Relaxed structures from a DFT study of I on Se's site in free-standing monolayer InSe

They can include metastable forms and reference structures, such as a clean host or a free molecule. Learned potentials proposed many of the starting structures, and made any amorphous part.

A slab (IIn72Se71, charge -2, net moment 1 μB), relaxed in r2SCAN+rVV10:
144
Lattice="24.0428 0 0 -12.0214 20.8217 0 0 0 21" pbc="T T F"
Se -0.192 2.201 7.544
Se 15.977 2.309 7.917
Se 19.946 2.297 7.859
Se -1.997 5.807 7.911
Se 13.998 5.785 7.947
Se 18.011 5.791 7.903
Se -4.006 9.262 7.92
Se 16.018 9.256 7.931
Se -6.011 12.726 7.93
Se -2.005 12.722 7.94
Se 10.005 12.702 7.949
Se 14.021 12.715 7.933
Se -8.008 16.193 7.922
Se -4.011 16.196 7.941
Se 3.985 16.17 7.945
Se 7.985 16.153 7.919
Se 12.017 16.173 7.905
Se 5.963 19.637 7.899
Se 9.96 19.595 7.86
Se -9.994 19.659 7.913
Se 1.971 19.658 7.945
Se 3.968 2.335 7.969
Se 7.958 2.335 8.001
Se 11.974 2.32 7.982
Se 2.004 5.739 7.968
Se 9.985 5.774 8.008
Se 3.998 9.196 8
Se 7.99 9.232 8.008
Se 12.001 9.243 7.965
Se 0.012 9.255 7.974
Se 1.999 12.698 7.98
Se 5.993 12.682 7.982
Se -0.013 16.188 7.951
Se -6.004 19.675 7.976
Se -2.03 19.675 7.98
Se 5.978 5.765 8.104
In 23.997 0.043 9.012
In 22.054 3.409 9.007
In 7.984 20.803 9.13
In 12.001 0.001 9.241
In 4.001 0.052 9.222
In 1.697 3.293 9.241
In 13.994 3.47 9.222
In 17.989 3.473 9.171
In 0.043 6.91 9.22
In 11.999 6.93 9.248
In 16.016 6.939 9.201
In 20.03 6.936 9.176
In -6.01 10.408 9.199
In -1.998 10.405 9.216
In 9.997 10.398 9.249
In 14.015 10.405 9.216
In -8.017 13.884 9.201
In -4.007 13.882 9.211
In -0.005 13.871 9.228
In 3.998 13.863 9.242
In 7.998 13.855 9.224
In 12.013 13.872 9.203
In 1.991 17.344 9.221
In 5.995 17.333 9.196
In 9.998 17.312 9.173
In 14.017 17.349 9.178
In -6.014 17.36 9.219
In -2.015 17.352 9.228
In 3.984 20.817 9.195
In 7.996 0.041 9.267
In 9.952 3.452 9.276
In 7.992 6.929 9.315
In 2.03 10.375 9.266
In 5.962 10.364 9.276
In 5.886 3.455 9.388
In 3.932 6.842 9.388
In 3.088 4.095 11.552
In 21.992 3.531 11.809
In 12.049 20.748 11.815
In 20.039 0.003 11.915
In 12.028 -0.001 12.029
In 16.034 0.003 11.984
In 4.034 0.08 12.011
In 14.041 3.473 12.008
In 18.022 3.481 11.955
In 0.083 6.924 12.009
In 12.025 6.937 12.035
In 16.032 6.942 11.989
In -4.009 6.958 11.96
In -6.005 10.411 11.988
In -1.992 10.414 12.001
In 10.017 10.416 12.036
In 14.025 10.411 12.003
In -8.011 13.886 11.989
In -4.004 13.883 11.998
In -0.003 13.886 12.014
In 4.008 13.888 12.03
In 8.024 13.894 12.009
In 12.025 13.884 11.992
In -10.004 17.341 11.963
In -2.001 17.347 12.015
In 10.021 17.338 11.957
In -6.003 17.36 12.003
In 2.004 17.352 12.009
In 6.015 17.356 11.985
In 8.029 0.016 12.063
In 10.035 3.457 12.068
In 8.029 6.95 12.096
In 2.025 10.416 12.063
In 6.007 10.433 12.068
In 6.128 3.419 12.17
In 4.021 7.07 12.169
Se 20.063 2.328 13.17
Se -2.007 5.764 13.191
Se 18.043 5.783 13.248
Se -10.036 19.671 13.196
Se 6.037 19.681 13.24
Se 10.041 19.681 13.173
Se 12.072 2.308 13.31
Se 16.056 2.313 13.266
Se 10.053 5.78 13.342
Se 14.048 5.785 13.289
Se -4.007 9.252 13.265
Se -0.014 9.26 13.287
Se 8.028 9.287 13.343
Se 12.034 9.261 13.299
Se 16.036 9.255 13.268
Se -6.013 12.723 13.266
Se -2.011 12.727 13.284
Se 10.03 12.744 13.29
Se 14.029 12.73 13.269
Se 1.995 12.755 13.307
Se 6.03 12.771 13.311
Se -8.016 16.195 13.268
Se -4.008 16.187 13.285
Se 0.005 16.197 13.292
Se 4.018 16.216 13.284
Se 8.026 16.218 13.268
Se 12.026 16.205 13.251
Se -1.981 19.643 13.307
Se -6.012 19.651 13.289
Se 2.027 19.665 13.284
Se 4.073 2.276 13.403
I 0.08 2.36 13.352
Se 6.048 5.806 13.377
Se 2.004 5.86 13.4
Se 8.15 2.259 13.455
Se 4.027 9.401 13.456

A slab (IIn72Se71, charge -2, net moment 1 μB), relaxed in r2SCAN+rVV10:
144
Lattice="24.0428 0 0 -12.0214 20.8217 0 0 0 21" pbc="T T F"
Se 20.057 2.293 6.94
Se -9.989 19.663 6.881
Se 9.981 19.659 6.886
Se 0.073 2.288 7.023
Se 3.99 2.339 6.993
Se 8.024 2.325 6.977
Se 12.037 2.321 6.993
Se 16.051 2.318 6.995
Se -1.959 5.775 6.983
Se 6.011 5.797 6.986
Se 10.033 5.79 6.991
Se 14.051 5.784 6.997
Se 18.07 5.772 7.007
Se -3.992 9.229 7.023
Se 0.007 9.229 7.024
Se 4 9.241 7.005
Se 16.049 9.246 7.004
Se 8.023 9.257 6.985
Se 12.04 9.254 6.99
Se -6.008 12.713 7.006
Se -2.007 12.717 6.996
Se 1.995 12.712 7.001
Se 6.003 12.717 6.976
Se 10.026 12.724 6.973
Se 14.036 12.723 6.987
Se -8.017 16.192 6.982
Se -4.012 16.193 6.982
Se -0.01 16.191 6.991
Se 3.993 16.187 6.98
Se 8.001 16.184 6.964
Se 12.022 16.204 6.965
Se -6.012 19.674 6.972
Se -2.01 19.671 6.985
Se 1.994 19.665 6.98
Se 6.002 19.661 6.977
Se 1.994 5.716 7.09
In 3.969 0.023 8.228
In 20.068 0.002 8.244
In 5.984 3.463 8.248
In 8.012 13.882 8.242
In 12.027 13.905 8.244
In -10.023 17.42 8.227
In -6.022 17.371 8.248
In 6.009 17.354 8.244
In 10.01 17.402 8.212
In 7.994 0.013 8.254
In 12.017 0.002 8.259
In -1.953 3.431 8.316
In 18.106 3.437 8.264
In 10.018 3.469 8.261
In 14.052 3.465 8.27
In -3.936 6.889 8.294
In 0.008 6.901 8.335
In 3.985 6.91 8.287
In 8.009 6.936 8.259
In 12.041 6.937 8.264
In 16.073 6.922 8.274
In -5.985 10.396 8.286
In -1.989 10.397 8.283
In 1.998 10.392 8.288
In 6.005 10.403 8.257
In 10.027 10.415 8.254
In 14.045 10.412 8.266
In -8.01 13.896 8.268
In -4.006 13.885 8.267
In -0.006 13.876 8.269
In 4.003 13.876 8.258
In -2.017 17.358 8.259
In 1.998 17.354 8.257
In 4.013 20.818 8.253
In 12.022 20.757 8.295
In 1.983 3.399 8.547
In 7.96 0.026 11.039
In 12.001 0.006 11.043
In 16.024 0.001 11.035
In 20.045 0.003 11.046
In 3.899 0.089 11.02
In 5.941 3.483 11.028
In 10.009 3.47 11.046
In 8.016 6.94 11.042
In 12.049 6.936 11.048
In 6.014 10.419 11.039
In 10.033 10.421 11.037
In 4.002 13.881 11.043
In 8.014 13.889 11.024
In 12.031 13.917 11.026
In -6.052 17.399 11.032
In -2.032 17.368 11.044
In 1.991 17.359 11.042
In 6.007 17.355 11.029
In 10.009 17.401 10.998
In -10.087 17.525 11.013
In 23.778 0.362 11.109
In -1.496 3.088 11.081
In 18.177 3.428 11.052
In 14.069 3.463 11.053
In -3.872 6.813 11.083
In 0.006 6.903 11.129
In 4.001 6.935 11.067
In 16.089 6.916 11.057
In -5.976 10.388 11.07
In -2 10.407 11.066
In 1.997 10.395 11.074
In 14.051 10.417 11.05
In -8.028 13.931 11.052
In -4.02 13.902 11.051
In -0.014 13.883 11.054
In 1.581 3.456 11.505
Se 7.993 2.337 12.304
Se 12.034 2.322 12.312
Se 16.085 2.313 12.301
Se 20.178 2.297 12.302
Se 3.972 2.363 12.319
Se -1.918 5.588 12.327
Se 6.034 5.795 12.326
Se 10.036 5.792 12.314
Se 14.055 5.783 12.322
Se 18.08 5.751 12.324
Se -3.979 9.197 12.319
Se 16.044 9.243 12.328
Se 4.032 9.281 12.33
Se 8.031 9.266 12.308
Se 12.038 9.259 12.314
Se -6.023 12.735 12.316
Se -2.023 12.741 12.33
Se 1.997 12.735 12.323
Se 6.016 12.736 12.311
Se 10.029 12.74 12.298
Se 14.022 12.738 12.314
Se -4.044 16.223 12.312
Se -0.021 16.209 12.313
Se 3.995 16.198 12.308
Se 8.012 16.192 12.286
Se 12.013 16.231 12.274
Se -8.079 16.268 12.281
Se -6.085 19.71 12.287
Se -2.039 19.684 12.308
Se 1.984 19.672 12.314
Se 5.987 19.658 12.303
Se -10.182 19.838 12.26
Se -0.013 9.276 12.357
Se 9.951 19.62 12.361
Se 2.049 5.932 12.465
I 0.567 2.499 14.119

A slab (IIn72Se71, net moment 1 μB), relaxed in HSE06:
144
Lattice="24.2335 0 0 -12.1167 20.9868 0 0 0 21" pbc="T T F"
Se 0.029 2.35 7.412
Se 12.113 2.328 7.449
Se 16.145 2.322 7.441
Se 20.163 2.296 7.398
Se 14.141 5.83 7.445
Se 18.177 5.822 7.432
Se -2.003 5.863 7.406
Se -4.037 9.327 7.448
Se 12.125 9.333 7.45
Se 10.1 12.83 7.446
Se -8.078 16.326 7.45
Se 4.02 16.31 7.449
Se 8.066 16.32 7.443
Se 12.111 16.329 7.435
Se -10.064 19.821 7.415
Se 1.999 19.811 7.449
Se 6.03 19.804 7.439
Se 10.054 19.814 7.405
Se 8.076 2.335 7.459
Se 4.013 2.365 7.546
Se 2.036 5.791 7.545
Se 6.074 5.839 7.454
Se 10.107 5.833 7.454
Se 0.008 9.325 7.452
Se 4.041 9.325 7.459
Se 8.086 9.334 7.454
Se 16.162 9.329 7.451
Se -6.061 12.824 7.459
Se -2.024 12.821 7.455
Se 2.013 12.815 7.462
Se 6.054 12.825 7.45
Se 14.14 12.831 7.452
Se -4.045 16.322 7.455
Se -0.013 16.316 7.456
Se -6.057 19.829 7.453
Se -2.032 19.82 7.462
In 22.193 3.499 8.611
In 12.107 20.976 8.619
In 8.071 0.004 8.718
In 12.107 -0.002 8.708
In 6.083 3.522 8.726
In 10.103 3.501 8.705
In 14.135 3.497 8.698
In 18.176 3.487 8.68
In -4.033 6.986 8.686
In -0.005 7.003 8.715
In 4.071 7.005 8.726
In 8.094 7.005 8.71
In 12.129 7.001 8.703
In 16.165 6.992 8.696
In -6.052 10.491 8.71
In -2.017 10.488 8.704
In 2.02 10.486 8.718
In 6.064 10.497 8.706
In 10.108 10.502 8.704
In 14.144 10.498 8.705
In -8.077 13.998 8.71
In -4.041 13.99 8.71
In -0.008 13.985 8.712
In 4.033 13.984 8.709
In 8.077 13.991 8.699
In 12.118 14.001 8.698
In -10.103 17.499 8.689
In -6.062 17.494 8.706
In -2.029 17.486 8.712
In 2.006 17.481 8.707
In 6.041 17.478 8.697
In 10.089 17.495 8.684
In -8.074 20.979 8.719
In 4.02 20.977 8.696
In 8.05 20.972 8.692
In 1.959 3.463 8.802
In 24.029 0.184 11.44
In 22.268 3.227 11.431
In 4.009 0.007 11.511
In 8.061 0.003 11.519
In 6.137 3.529 11.518
In 10.125 3.503 11.505
In 14.145 3.497 11.497
In 18.183 3.484 11.481
In -3.998 6.927 11.484
In -0.01 6.964 11.508
In 4.105 7.046 11.519
In 8.109 7.014 11.509
In 12.139 7.004 11.502
In 16.175 6.99 11.496
In -6.042 10.476 11.51
In -2.018 10.476 11.504
In 2.014 10.477 11.518
In 6.076 10.515 11.506
In 10.115 10.508 11.503
In 14.15 10.501 11.504
In -8.084 14.012 11.51
In -4.044 13.987 11.509
In -0.011 13.981 11.511
In 4.03 13.981 11.508
In 8.082 14 11.498
In 12.122 14.01 11.498
In -6.072 17.499 11.506
In -2.033 17.484 11.511
In 2.004 17.48 11.506
In 6.037 17.473 11.496
In 10.09 17.503 11.485
In -10.135 17.556 11.486
In -0.013 20.984 11.507
In 4.014 20.977 11.495
In 8.029 20.96 11.497
In 2.13 3.561 11.632
Se 16.16 2.323 12.743
Se -1.99 5.653 12.661
Se 18.192 5.809 12.74
Se -4.022 9.274 12.741
Se 8.073 16.332 12.745
Se 12.108 16.347 12.743
Se -8.114 16.363 12.744
Se -10.231 19.931 12.664
Se 4.144 2.339 12.784
Se 8.121 2.335 12.778
Se 12.134 2.331 12.761
Se 20.173 2.293 12.757
Se 10.122 5.836 12.758
Se 14.154 5.829 12.752
Se 2.076 5.915 12.783
Se 6.1 5.854 12.784
Se -0.008 9.299 12.765
Se 8.096 9.346 12.759
Se 12.13 9.335 12.757
Se 16.164 9.32 12.756
Se 4.063 9.363 12.778
Se -6.065 12.82 12.756
Se -2.029 12.809 12.761
Se 2.01 12.814 12.763
Se 6.066 12.84 12.761
Se 10.105 12.841 12.753
Se 14.134 12.836 12.756
Se -4.057 16.322 12.761
Se -0.014 16.314 12.763
Se 4.022 16.311 12.759
Se -6.085 19.827 12.767
Se -2.033 19.818 12.763
Se 2.001 19.812 12.759
Se 6.018 19.798 12.754
Se 10.052 19.824 12.759
I 0.295 2.49 13.602

A slab (IIn72Se71, net moment 1 μB), relaxed in HSE06:
144
Lattice="24.2335 0 0 -12.1167 20.9868 0 0 0 21" pbc="T T F"
Se -0.082 2.284 7.731
Se 4.07 2.327 7.836
Se 20.153 2.324 7.834
Se 2.032 5.859 7.836
Se 10.07 19.789 7.835
Se 8.073 2.34 7.887
Se 12.108 2.334 7.875
Se 16.139 2.331 7.857
Se 6.049 5.824 7.933
Se 10.089 5.83 7.887
Se 14.129 5.832 7.865
Se 18.168 5.834 7.854
Se -2.016 5.852 7.855
Se -4.037 9.337 7.854
Se 0.007 9.333 7.884
Se 4.043 9.32 7.887
Se 8.074 9.32 7.887
Se 12.114 9.326 7.869
Se 16.155 9.331 7.859
Se -6.053 12.828 7.859
Se -2.015 12.829 7.864
Se 2.021 12.822 7.877
Se 6.056 12.817 7.875
Se 10.095 12.818 7.865
Se 14.139 12.823 7.859
Se -8.068 16.32 7.854
Se -4.034 16.325 7.864
Se 0 16.323 7.869
Se 4.034 16.317 7.867
Se 8.069 16.309 7.857
Se 12.118 16.315 7.854
Se -10.076 19.812 7.855
Se -6.05 19.824 7.884
Se -2.022 19.824 7.877
Se 2.012 19.82 7.867
Se 6.043 19.812 7.855
In 1.961 3.464 9.019
In 22.202 3.487 9.014
In 12.101 20.981 9.015
In 4.048 0.026 9.119
In 8.083 0.017 9.137
In 12.113 0.003 9.128
In 16.145 0 9.113
In 10.086 3.496 9.138
In 14.125 3.501 9.119
In 18.151 3.504 9.106
In 0.027 6.991 9.118
In 12.111 6.995 9.127
In 16.148 7 9.112
In 20.185 7.008 9.103
In -6.058 10.497 9.11
In -2.017 10.499 9.12
In 2.037 10.49 9.137
In 6.051 10.485 9.138
In 10.094 10.488 9.127
In 14.134 10.492 9.115
In -8.074 13.99 9.11
In -4.034 13.994 9.117
In 0.003 13.991 9.124
In 4.04 13.987 9.128
In 8.075 13.98 9.119
In 12.117 13.982 9.112
In -10.091 17.474 9.104
In -6.053 17.488 9.12
In -2.018 17.492 9.124
In 2.017 17.488 9.122
In 6.054 17.48 9.113
In 10.091 17.465 9.106
In 8.064 20.979 9.091
In 6.033 3.493 9.185
In 4.022 6.977 9.185
In 8.077 6.995 9.158
In 2.784 3.939 11.643
In 22.069 3.597 11.81
In 12.13 20.813 11.811
In 4.061 0.026 11.92
In 8.093 0.009 11.939
In 12.123 0.002 11.927
In 16.156 0.002 11.912
In 20.192 -0.002 11.888
In 10.117 3.498 11.938
In 14.138 3.503 11.918
In 18.147 3.508 11.905
In -4.06 7.029 11.902
In 0.034 7.001 11.92
In 12.122 6.999 11.926
In 16.15 7.003 11.911
In -6.06 10.501 11.91
In -2.016 10.506 11.917
In 2.034 10.502 11.939
In 6.068 10.51 11.938
In 10.102 10.496 11.926
In 14.138 10.494 11.914
In -8.072 13.986 11.91
In -4.032 13.995 11.916
In 0.004 13.996 11.923
In 4.044 13.996 11.927
In 8.083 13.99 11.918
In 12.12 13.983 11.911
In -10.079 17.454 11.903
In -6.045 17.486 11.917
In -2.013 17.49 11.923
In 2.022 17.491 11.921
In 6.06 17.488 11.912
In 10.093 17.46 11.905
In 6.102 3.494 11.988
In 4.057 7.035 11.987
In 8.097 7.007 11.955
Se 20.185 2.336 13.145
Se -2.035 5.847 13.145
Se -10.09 19.799 13.146
Se 10.097 19.811 13.145
Se 8.137 2.319 13.227
Se 12.14 2.33 13.186
Se 16.157 2.331 13.173
I 0.053 2.362 13.23
Se 6.09 5.848 13.222
Se 10.12 5.831 13.196
Se 14.146 5.832 13.175
Se 18.174 5.836 13.162
Se -4.042 9.341 13.171
Se -0.006 9.339 13.17
Se 8.09 9.347 13.196
Se 12.126 9.333 13.177
Se 16.16 9.331 13.167
Se 4.058 9.385 13.227
Se -6.055 12.827 13.167
Se -2.018 12.833 13.176
Se 2.021 12.84 13.183
Se 6.069 12.847 13.186
Se 10.104 12.832 13.175
Se 14.142 12.827 13.167
Se -8.068 16.314 13.171
Se -4.032 16.32 13.176
Se 0.006 16.327 13.178
Se 4.045 16.332 13.175
Se 8.078 16.325 13.172
Se 12.121 16.319 13.162
Se -6.051 19.81 13.17
Se -2.006 19.815 13.184
Se 2.031 19.822 13.175
Se 6.07 19.828 13.159
Se 4.103 2.282 13.269
Se 2.008 5.91 13.269

A slab (IIn72Se71, charge -1), relaxed in HSE06:
144
Lattice="24.2335 0 0 -12.1167 20.9868 0 0 0 21" pbc="T T F"
Se 0 2.332 7.816
Se 4.071 2.322 7.777
Se 8.091 2.328 7.79
Se 12.117 2.328 7.79
Se 16.144 2.328 7.79
Se 20.163 2.322 7.777
Se 6.067 5.834 7.794
Se 10.101 5.83 7.79
Se 14.133 5.83 7.79
Se 18.168 5.834 7.794
Se -2.026 5.862 7.777
Se 2.027 5.862 7.778
Se -4.042 9.339 7.79
Se 0.001 9.34 7.795
Se 4.043 9.34 7.79
Se 8.08 9.33 7.79
Se 12.117 9.327 7.789
Se 16.154 9.33 7.79
Se -6.055 12.827 7.79
Se -2.018 12.83 7.794
Se 2.019 12.83 7.794
Se 6.056 12.827 7.791
Se 10.097 12.822 7.791
Se 14.138 12.822 7.79
Se -8.069 16.314 7.79
Se -4.034 16.321 7.794
Se 0.001 16.323 7.794
Se 4.035 16.321 7.795
Se 8.07 16.315 7.791
Se 12.117 16.314 7.794
Se -10.073 19.799 7.778
Se -6.047 19.814 7.795
Se -2.015 19.817 7.794
Se 2.016 19.817 7.794
Se 6.048 19.814 7.795
Se 10.074 19.799 7.779
In 8.09 -0.002 9.048
In 12.117 -0.001 9.049
In 16.145 -0.002 9.048
In 2.055 3.517 8.963
In 6.086 3.504 9.041
In 10.107 3.501 9.045
In 14.128 3.501 9.045
In 18.148 3.504 9.041
In 22.18 3.517 8.964
In 0 7.014 9.037
In 4.058 7.016 9.041
In 8.091 7.003 9.046
In 12.117 6.999 9.046
In 16.144 7.003 9.046
In 20.176 7.016 9.042
In -2.023 10.504 9.049
In 2.024 10.504 9.049
In 6.066 10.5 9.045
In 10.101 10.492 9.046
In 14.134 10.492 9.046
In 18.169 10.499 9.045
In -4.038 13.991 9.05
In 0.001 13.994 9.05
In 4.039 13.991 9.05
In 8.076 13.982 9.046
In 12.117 13.977 9.046
In 16.158 13.982 9.045
In -6.051 17.48 9.048
In -2.016 17.487 9.05
In 6.052 17.48 9.049
In 10.09 17.463 9.043
In 14.145 17.463 9.042
In 12.117 20.947 8.966
In -8.062 20.977 9.036
In 8.063 20.978 9.036
In 2.017 17.487 9.05
In 6.117 3.508 11.849
In 10.113 3.502 11.849
In 14.122 3.502 11.849
In 18.117 3.508 11.849
In 2.263 3.638 11.761
In 21.971 3.638 11.761
In 0 7.015 11.841
In 4.077 7.04 11.85
In 12.117 6.999 11.85
In 6.07 10.504 11.85
In 10.101 10.491 11.85
In 14.133 10.491 11.85
In 18.164 10.504 11.849
In 8.075 13.976 11.85
In 16.159 13.976 11.849
In 12.118 20.709 11.763
In -8.059 20.977 11.84
In 8.061 20.977 11.841
In 12.117 -0.002 11.853
In 8.095 7.005 11.85
In 16.139 7.005 11.85
In 20.157 7.04 11.85
In -2.022 10.505 11.853
In 2.023 10.505 11.853
In -4.037 13.992 11.854
In 0.001 13.995 11.854
In 4.038 13.992 11.854
In 12.117 13.972 11.851
In 10.078 17.434 11.851
In 14.156 17.434 11.85
In -6.049 17.48 11.852
In -2.015 17.487 11.853
In 2.016 17.487 11.854
In 6.05 17.48 11.853
In -4.026 20.983 11.852
In 4.027 20.983 11.852
Se 4.083 2.329 13.11
Se 8.101 2.328 13.113
Se 12.117 2.329 13.111
Se 16.134 2.328 13.113
Se 20.151 2.329 13.111
Se 6.071 5.836 13.105
Se 10.103 5.83 13.107
Se 14.132 5.831 13.107
Se 18.163 5.837 13.105
Se -2.038 5.868 13.111
Se 2.039 5.868 13.11
Se -4.046 9.349 13.114
Se 0 9.331 13.104
Se 4.047 9.349 13.114
Se 8.082 9.331 13.108
Se 12.117 9.327 13.107
Se 16.153 9.331 13.108
Se -6.056 12.826 13.111
Se -2.017 12.83 13.111
Se 2.018 12.83 13.111
Se 6.057 12.826 13.111
Se 10.096 12.82 13.108
Se 14.138 12.82 13.108
Se -8.063 16.305 13.114
Se -4.034 16.322 13.11
Se 0 16.323 13.111
Se 4.035 16.322 13.111
Se 8.064 16.306 13.114
Se 12.117 16.308 13.106
Se -10.072 19.784 13.111
Se -6.054 19.819 13.104
Se -2.016 19.817 13.11
Se 2.017 19.817 13.11
Se 6.055 19.819 13.104
Se 10.074 19.785 13.111
I 0.001 2.332 13.223

A slab (IIn72Se71, charge +1), relaxed in rev-vdW-DF2:
144
Lattice="24.2958 0 0 -12.1479 21.0408 0 0 0 21" pbc="T T F"
Se 4.075 2.33 7.743
Se 20.221 2.33 7.743
Se 10.126 5.845 7.75
Se -2.031 5.871 7.744
Se 2.031 5.871 7.743
Se 8.1 9.353 7.749
Se 12.148 9.351 7.748
Se 16.196 9.353 7.75
Se 6.072 12.859 7.75
Se 10.122 12.856 7.748
Se 14.174 12.856 7.749
Se -8.092 16.359 7.75
Se -10.104 19.854 7.744
Se 10.104 19.854 7.742
Se 0 2.338 7.773
Se 8.107 2.336 7.752
Se 12.148 2.335 7.751
Se 16.19 2.336 7.751
Se 6.08 5.848 7.754
Se 14.171 5.845 7.75
Se 18.216 5.848 7.754
Se -4.051 9.359 7.751
Se 0 9.358 7.758
Se 4.052 9.359 7.751
Se -6.071 12.859 7.75
Se -2.024 12.86 7.754
Se 2.024 12.86 7.754
Se -4.047 16.364 7.754
Se 0 16.365 7.753
Se 4.047 16.364 7.753
Se 8.093 16.359 7.75
Se 12.148 16.358 7.752
Se -6.067 19.868 7.757
Se -2.023 19.87 7.754
Se 2.023 19.87 7.754
Se 6.067 19.868 7.756
In 8.109 -0.001 9.046
In 12.148 0 9.046
In 16.187 0 9.045
In 2.057 3.525 8.965
In 6.102 3.515 9.042
In 10.132 3.511 9.042
In 14.164 3.51 9.042
In 18.194 3.515 9.041
In 22.24 3.525 8.966
In 0 7.031 9.038
In 4.071 7.033 9.042
In 8.112 7.021 9.043
In 12.148 7.017 9.042
In 16.185 7.021 9.043
In 20.225 7.033 9.042
In -2.03 10.53 9.046
In 2.03 10.53 9.046
In 6.082 10.526 9.041
In 10.126 10.519 9.041
In 14.17 10.518 9.041
In 18.214 10.526 9.042
In -4.049 14.027 9.045
In 0 14.03 9.046
In 4.05 14.027 9.045
In 8.098 14.018 9.041
In 12.148 14.012 9.041
In 16.198 14.018 9.041
In -6.068 17.525 9.045
In -2.022 17.532 9.046
In 2.022 17.532 9.045
In 6.068 17.525 9.044
In 10.118 17.506 9.04
In 14.179 17.505 9.041
In -8.084 21.032 9.038
In 8.084 21.031 9.037
In 12.147 21.004 8.967
In 10.138 3.512 11.85
In 14.159 3.512 11.85
In 2.263 3.643 11.763
In 22.034 3.643 11.763
In 0.001 7.031 11.843
In 8.116 7.023 11.85
In 12.148 7.018 11.849
In 6.086 10.53 11.849
In 10.127 10.518 11.848
In 14.169 10.518 11.848
In 18.211 10.53 11.849
In 8.096 14.012 11.848
In 12.148 14.008 11.849
In 16.2 14.013 11.848
In 10.105 17.479 11.85
In 12.148 20.769 11.764
In -8.081 21.032 11.843
In 8.083 21.031 11.841
In 12.148 -0.001 11.853
In 6.132 3.518 11.852
In 18.164 3.518 11.851
In 16.18 7.024 11.85
In 4.088 7.058 11.851
In 20.208 7.058 11.852
In -2.028 10.531 11.853
In 2.028 10.531 11.853
In -4.049 14.027 11.853
In 0 14.031 11.852
In 4.049 14.027 11.852
In -6.066 17.526 11.852
In -2.021 17.532 11.852
In 2.022 17.532 11.852
In 6.067 17.525 11.851
In 14.192 17.479 11.85
In -4.038 21.038 11.853
In 4.039 21.038 11.852
Se 4.088 2.337 13.147
Se 12.148 2.336 13.147
Se 20.209 2.336 13.146
Se 10.128 5.845 13.144
Se 14.169 5.845 13.143
Se -2.043 5.878 13.147
Se 2.044 5.877 13.147
Se 6.085 5.851 13.141
Se 18.211 5.851 13.142
Se 0 9.351 13.141
Se 8.102 9.355 13.143
Se 12.148 9.352 13.142
Se 16.194 9.355 13.143
Se -6.072 12.859 13.146
Se -2.023 12.861 13.146
Se 2.024 12.861 13.145
Se 6.073 12.859 13.145
Se 10.122 12.854 13.142
Se 14.174 12.854 13.142
Se -8.085 16.349 13.15
Se 8.086 16.349 13.148
Se -4.046 16.365 13.145
Se 0 16.365 13.146
Se 4.047 16.365 13.145
Se 12.148 16.352 13.14
Se -10.103 19.839 13.144
Se 10.103 19.839 13.145
Se -6.073 19.871 13.141
Se -2.023 19.869 13.145
Se 2.023 19.869 13.145
Se 6.074 19.871 13.14
Se 8.119 2.334 13.15
Se 16.177 2.334 13.15
Se -4.057 9.371 13.151
Se 4.057 9.371 13.15
I 0.001 2.338 13.258
